Relaxed point defects in TmCoGa5 (P4/mmm)

Each is one defect in a periodic cell, named by the atoms that it adds and removes. Nearby atoms may have rearranged, and its site needn't be the most stable one. Unless it was free, the lattice is the bulk crystal's, which may come from another functional.

One interstitial H atom (Co2Ga10HTm2), relaxed in r2SCAN with the lattice free:
15
Lattice="4.1114 -4.1114 0 -8.3581 -0.1353 0 20.8953 0.3383 -6.7206" pbc="T T T"
Tm 16.626 -3.883 -6.716
Tm 20.805 -3.816 -6.691
Ga 18.763 -1.773 -6.582
Ga 12.584 -1.825 -4.667
Ga 14.568 0.158 -4.667
Ga 14.542 -3.919 -4.617
Ga 8.303 -1.934 -4.617
Co 8.277 -4.027 -3.343
Co 12.382 -3.886 -3.343
H 11.322 -2.826 -3.343
Ga 6.183 -4.054 -2.068
Ga 8.303 -1.934 -2.068
Ga 4.226 -1.96 -2.019
Ga 6.21 0.023 -2.019
Ga 2.047 -2.044 -0.103
